Crystal record: Ag2HfWO6 (R3)

This crystal was derived from Ag2HfTeO6 (R3; itself a constructed crystal) by replacing Te by W.

HSE06: hybrid DFT (VASP), gave the structure
r2SCAN: meta-GGA DFT (VASP), relaxed for itself
SevenNet-l3i5: machine-learned potential, relaxed for itself

Computing times, on virtual CPUs of a shared Intel Xeon server
Method | k-points | One run
HSE06 (VASP) | 3×3×3 | 8.7 min on 16 CPUs
r2SCAN (VASP) | 5×5×5 | 4.8 min on 1 CPU
MGGAC (VASP) | 5×5×5 | 3.7 min on 1 CPU
TPSS (VASP) | 5×5×5 | 2.7 min on 2 CPUs
r2SCANh (VASP) | 3×3×3 | 3.8 min on 12 CPUs
HSE06+BSE (VASP) | 6×6×6 | 25 min on 16 CPUs
SevenNet-l3i5 | n/a | under 1 s on 1 CPU
One run is the wall time to compute the 10-atom cell from scratch, at fixed geometry with those k-points, plus any analysis of its bands, orbitals and charges, which differs between methods. Semilocal runs correct the energies, forces and stresses of HSE06 (VASP) for a coarse k-mesh, and a single run's time leaves them out. The time of a method with +BSE in its name includes its semilocal bands and screening, but not the run whose gap it borrows.

A machine-learned potential finds that this structure, once disturbed, distorts and gains at least 17 meV per atom. Spin-orbit coupling is left out of the properties listed below, though the crystal holds W. Optical values are for the mean permittivity over polarisations, from direct transitions, broadened by 0.1 eV or more, and lack excitons, local fields and phonons. They have a k-mesh of their own (8×8×8), which can leave them a few per cent off. For HSE06 they come from its own bands, often on a coarser mesh. The onset of absorption is not the band gap. In tests on known crystals, it was typically 23% too low in PBEsol and 8% too low in r2SCAN, but 9% too high with the hybrid HSE06. The HSE06 k-mesh is coarse, which can put its gap about 0.05 eV off.

The crystal is trigonal (R3). Its primitive cell in POSCAR format:
Ag2HfWO6
1.0
2.6962 1.5567 5.5075
-2.6962 1.5567 5.5075
0 -3.1133 5.5075
O Ag W Hf
6 2 1 1
Direct
0.1741 0.8292 0.3978
0.8292 0.3978 0.1741
0.3978 0.1741 0.8292
0.9442 0.322 0.534
0.322 0.534 0.9442
0.534 0.9442 0.322
0.0058 0.0058 0.0058
0.7313 0.7313 0.7313
0.209 0.209 0.209
0.5223 0.5223 0.5223

At 0 K, SevenNet-l3i5 finds it unstable against strain.

Band gap (eV): HSE06 gives 3.63, r2SCAN gives 2.38
Formation energy (eV/atom): HSE06 gives −1.975, r2SCAN gives −2.112
Volume per atom (Å³): HSE06 gives 13.87, r2SCAN gives 13.61, SevenNet-l3i5 gives 14.36
Onset of strong absorption (10 per μm), in eV: HSE06 gives 4.10, r2SCAN gives 2.78

In HSE06 the gap is indirect; the conduction edge is mainly W d and Ag s. Excitons were added by the Bethe-Salpeter equation (HSE06+BSE, in VASP), on r2SCAN bands moved rigidly to the gap of HSE06. In tests, such excitons' binding energies lay 10 to 90% above those of published calculations. The ions are held still. In a polar crystal their screening weakens the real binding, at times severalfold if it is well under 1 eV. The equation's k-mesh and limited bands can put its refractive index 5% off, or 10% near the absorption edge. HSE06's gap is often 1 to 3 eV too narrow in a wide-gap crystal, and about 1 eV in a thin film, which puts the excitons too low by as much, and an index up to 15% too high. In HSE06+BSE, the lowest direct exciton's binding energy is 0.60 eV, the lowest bright exciton's energy is 3.09 eV and the mean refractive index at 589 nm is 2.31. The binding energy counts from the smallest direct gap, and that exciton is bright.